Relaxed structures from a DFT study of CF2 adsorbed on Ru(0001) precovered with 3.9 C per nm²

They can include metastable forms and reference structures, such as a clean host or a free molecule. Learned potentials proposed many of the starting structures, and made any amorphous part.

A slab (C5F2Ru64), relaxed in rev-vdW-DF2 with the first 32 atoms held:
71
Lattice="10.8425 0 0 -5.4212 9.3898 0 0 0 22.5" pbc="T T F"
Ru 0 1.565 6
Ru 2.711 1.565 6
Ru 5.421 1.565 6
Ru 8.132 1.565 6
Ru -1.355 3.912 6
Ru 1.355 3.912 6
Ru 4.066 3.912 6
Ru 6.777 3.912 6
Ru -2.711 6.26 6
Ru 0 6.26 6
Ru 2.711 6.26 6
Ru 5.421 6.26 6
Ru -4.066 8.607 6
Ru -1.355 8.607 6
Ru 1.355 8.607 6
Ru 4.066 8.607 6
Ru 1.355 0.783 8.138
Ru 4.066 0.783 8.138
Ru 6.777 0.783 8.138
Ru 9.487 0.783 8.138
Ru 0 3.13 8.138
Ru 2.711 3.13 8.138
Ru 5.421 3.13 8.138
Ru 8.132 3.13 8.138
Ru -1.355 5.477 8.138
Ru 1.355 5.477 8.138
Ru 4.066 5.477 8.138
Ru 6.777 5.477 8.138
Ru -2.711 7.825 8.138
Ru 0 7.825 8.138
Ru 2.711 7.825 8.138
Ru 5.421 7.825 8.138
Ru 5.423 1.576 10.225
Ru -2.719 6.253 10.225
Ru -0.005 1.568 10.301
Ru 2.73 1.568 10.285
Ru 8.136 1.554 10.282
Ru -1.343 3.914 10.282
Ru 1.353 3.913 10.25
Ru 4.065 3.902 10.275
Ru 6.773 3.914 10.287
Ru 0.001 6.258 10.278
Ru 2.713 6.258 10.284
Ru 5.43 6.266 10.276
Ru -4.059 8.59 10.285
Ru -1.358 8.609 10.292
Ru 1.357 8.607 10.278
Ru 4.065 8.609 10.25
Ru 1.364 0.778 12.311
Ru 8.176 3.105 12.328
Ru 4.108 5.453 12.328
Ru 0.066 7.787 12.327
Ru 6.809 0.758 12.389
Ru 9.472 0.855 12.402
Ru -0.07 3.107 12.402
Ru 2.757 3.122 12.396
Ru 5.411 3.197 12.4
Ru -1.318 5.462 12.389
Ru 6.713 5.453 12.4
Ru 1.351 5.552 12.4
Ru 2.644 7.792 12.4
Ru 5.451 7.789 12.396
Ru 4.004 0.751 12.484
Ru -2.715 7.894 12.484
C 1.359 3.912 13.424
C 4.068 8.605 13.424
C 5.475 1.601 13.454
C -2.714 6.195 13.454
C -2.29 9.147 14.08
F 2.05 0.382 14.72
F -1.52 8.702 15.09

A slab (C5F2Ru64), relaxed in rev-vdW-DF2 with the first 32 atoms held:
71
Lattice="10.8425 0 0 -5.4212 9.3898 0 0 0 22.5" pbc="T T F"
Ru 0 1.565 6
Ru 2.711 1.565 6
Ru 5.421 1.565 6
Ru 8.132 1.565 6
Ru -1.355 3.912 6
Ru 1.355 3.912 6
Ru 4.066 3.912 6
Ru 6.777 3.912 6
Ru -2.711 6.26 6
Ru 0 6.26 6
Ru 2.711 6.26 6
Ru 5.421 6.26 6
Ru -4.066 8.607 6
Ru -1.355 8.607 6
Ru 1.355 8.607 6
Ru 4.066 8.607 6
Ru 1.355 0.783 8.138
Ru 4.066 0.783 8.138
Ru 6.777 0.783 8.138
Ru 9.487 0.783 8.138
Ru 0 3.13 8.138
Ru 2.711 3.13 8.138
Ru 5.421 3.13 8.138
Ru 8.132 3.13 8.138
Ru -1.355 5.477 8.138
Ru 1.355 5.477 8.138
Ru 4.066 5.477 8.138
Ru 6.777 5.477 8.138
Ru -2.711 7.825 8.138
Ru 0 7.825 8.138
Ru 2.711 7.825 8.138
Ru 5.421 7.825 8.138
Ru 2.727 1.559 10.226
Ru 8.129 1.559 10.226
Ru 0.004 1.556 10.294
Ru 5.425 1.56 10.286
Ru -1.36 3.906 10.28
Ru 1.361 3.903 10.277
Ru 4.057 3.914 10.285
Ru 6.784 3.911 10.281
Ru 2.719 6.25 10.254
Ru -2.704 6.25 10.253
Ru 0.002 6.263 10.283
Ru 5.424 6.255 10.3
Ru -4.051 8.612 10.284
Ru -1.37 8.603 10.278
Ru 1.37 8.601 10.275
Ru 4.051 8.616 10.287
Ru 0.002 3.201 12.324
Ru 5.424 3.174 12.325
Ru 5.421 7.83 12.311
Ru 0.003 7.866 12.324
Ru 4.124 0.737 12.397
Ru 6.726 0.738 12.396
Ru 2.704 3.168 12.391
Ru 8.135 3.168 12.391
Ru -1.287 5.433 12.399
Ru 1.296 5.434 12.397
Ru 4.128 5.426 12.405
Ru 6.722 5.428 12.399
Ru -2.698 7.866 12.396
Ru 2.693 7.866 12.398
Ru 1.304 0.741 12.483
Ru 9.547 0.742 12.483
C -2.704 6.253 13.419
C 2.713 6.252 13.421
C 2.777 1.585 13.452
C 8.079 1.583 13.452
C 0.007 0.507 14.079
F 5.427 8.661 14.737
F 0.006 1.415 15.075

A slab (C5F2Ru64), relaxed in rev-vdW-DF2 with the first 32 atoms held:
71
Lattice="10.8425 0 0 -5.4212 9.3898 0 0 0 22.5" pbc="T T F"
Ru 0 1.565 6
Ru 2.711 1.565 6
Ru 5.421 1.565 6
Ru 8.132 1.565 6
Ru -1.355 3.912 6
Ru 1.355 3.912 6
Ru 4.066 3.912 6
Ru 6.777 3.912 6
Ru -2.711 6.26 6
Ru 0 6.26 6
Ru 2.711 6.26 6
Ru 5.421 6.26 6
Ru -4.066 8.607 6
Ru -1.355 8.607 6
Ru 1.355 8.607 6
Ru 4.066 8.607 6
Ru 1.355 0.783 8.138
Ru 4.066 0.783 8.138
Ru 6.777 0.783 8.138
Ru 9.487 0.783 8.138
Ru 0 3.13 8.138
Ru 2.711 3.13 8.138
Ru 5.421 3.13 8.138
Ru 8.132 3.13 8.138
Ru -1.355 5.477 8.138
Ru 1.355 5.477 8.138
Ru 4.066 5.477 8.138
Ru 6.777 5.477 8.138
Ru -2.711 7.825 8.138
Ru 0 7.825 8.138
Ru 2.711 7.825 8.138
Ru 5.421 7.825 8.138
Ru 8.135 1.557 10.232
Ru -0.007 1.559 10.293
Ru 2.712 1.557 10.267
Ru 5.43 1.553 10.286
Ru -1.346 3.905 10.279
Ru 1.368 3.905 10.253
Ru 4.059 3.919 10.283
Ru 6.778 3.907 10.28
Ru -2.711 6.262 10.282
Ru -0.006 6.257 10.279
Ru 2.717 6.252 10.278
Ru 5.43 6.252 10.268
Ru -4.059 8.605 10.268
Ru -1.347 8.606 10.252
Ru 1.353 8.614 10.278
Ru 4.07 8.611 10.282
Ru 5.378 3.101 12.321
Ru -1.394 5.453 12.328
Ru 2.666 7.802 12.322
Ru 1.301 0.751 12.383
Ru 4.064 0.845 12.402
Ru 6.739 0.755 12.399
Ru -0.038 3.144 12.399
Ru 2.774 3.088 12.398
Ru 8.142 3.189 12.395
Ru 4.011 5.44 12.39
Ru 6.855 5.422 12.392
Ru 1.363 5.569 12.389
Ru -2.743 7.794 12.393
Ru 0.069 7.789 12.401
Ru 5.426 7.834 12.381
Ru 9.558 0.743 12.5
C 1.392 3.957 13.409
C 5.434 6.199 13.414
C -1.345 8.601 13.423
C 8.092 1.588 13.454
C 0.107 0.689 14.084
F 0.093 1.74 14.947
F 5.542 8.98 14.906

A slab (C5F2Ru64), relaxed in rev-vdW-DF2 with the first 32 atoms held:
71
Lattice="10.8425 0 0 -5.4212 9.3898 0 0 0 22.5" pbc="T T F"
Ru 0 1.565 6
Ru 2.711 1.565 6
Ru 5.421 1.565 6
Ru 8.132 1.565 6
Ru -1.355 3.912 6
Ru 1.355 3.912 6
Ru 4.066 3.912 6
Ru 6.777 3.912 6
Ru -2.711 6.26 6
Ru 0 6.26 6
Ru 2.711 6.26 6
Ru 5.421 6.26 6
Ru -4.066 8.607 6
Ru -1.355 8.607 6
Ru 1.355 8.607 6
Ru 4.066 8.607 6
Ru 1.355 0.783 8.138
Ru 4.066 0.783 8.138
Ru 6.777 0.783 8.138
Ru 9.487 0.783 8.138
Ru 0 3.13 8.138
Ru 2.711 3.13 8.138
Ru 5.421 3.13 8.138
Ru 8.132 3.13 8.138
Ru -1.355 5.477 8.138
Ru 1.355 5.477 8.138
Ru 4.066 5.477 8.138
Ru 6.777 5.477 8.138
Ru -2.711 7.825 8.138
Ru 0 7.825 8.138
Ru 2.711 7.825 8.138
Ru 5.421 7.825 8.138
Ru -1.352 3.907 10.248
Ru -4.059 8.609 10.247
Ru 0.003 1.56 10.267
Ru 2.699 1.567 10.273
Ru 5.421 1.559 10.287
Ru 8.125 1.562 10.288
Ru 1.367 3.904 10.299
Ru 4.064 3.91 10.272
Ru 6.79 3.917 10.29
Ru -2.709 6.255 10.278
Ru 0.002 6.26 10.289
Ru 2.716 6.261 10.276
Ru 5.416 6.258 10.261
Ru -1.352 8.602 10.279
Ru 1.359 8.609 10.256
Ru 4.069 8.604 10.261
Ru 9.516 0.772 12.315
Ru 1.358 5.472 12.32
Ru 6.789 5.511 12.316
Ru -2.693 7.773 12.324
Ru 1.271 0.739 12.392
Ru 4.101 0.728 12.39
Ru 6.773 0.837 12.418
Ru 0.035 3.106 12.396
Ru 5.508 3.108 12.391
Ru 8.082 3.096 12.396
Ru -1.359 5.556 12.392
Ru 4.071 5.556 12.386
Ru -0.074 7.787 12.405
Ru 2.773 7.795 12.391
Ru 2.679 3.147 12.488
Ru 5.43 7.82 12.502
C -1.354 3.924 13.426
C 1.367 8.575 13.427
C 2.675 1.431 13.453
C 4.168 4.004 13.453
C 5.447 7.823 14.421
F 6.05 6.947 15.219
F 4.852 8.692 15.23
